Relaxed crystal structures

ZrAl3 (P63/mmc), relaxed in r2SCAN:
{"group": "P6_3/mmc", "cell": {"a": 5.868, "c": 4.612}, "sites": [["Zr", "2c", "1/3", "2/3", 0.25], ["Al", "6h", 0.8456, 0.6912, 0.25]]}

PaAl3 (P63/mmc), relaxed in PBEsol:
{"group": "P6_3/mmc", "cell": {"a": 6.222, "c": 4.563}, "sites": [["Pa", "2c", "1/3", "2/3", 0.25], ["Al", "6h", 0.8504, 0.7008, 0.25]]}

NiAl3 (Pnma), relaxed in PBEsol:
{"group": "Pnma", "cell": {"a": 6.576, "b": 7.315, "c": 4.774}, "sites": [["Ni", "4c", 0.8707, 0.25, 0.9432], ["Al", "4c", 0.0097, 0.25, 0.4148], ["Al", "8d", 0.1713, 0.0561, 0.8651]]}

VAl3 (I4/mmm), relaxed in r2SCAN:
{"group": "I4/mmm", "cell": {"a": 3.744, "c": 8.24}, "sites": [["V", "2a", 0, 0, 0], ["Al", "2b", 0, 0, 0.5], ["Al", "4d", 0, 0.5, 0.25]]}
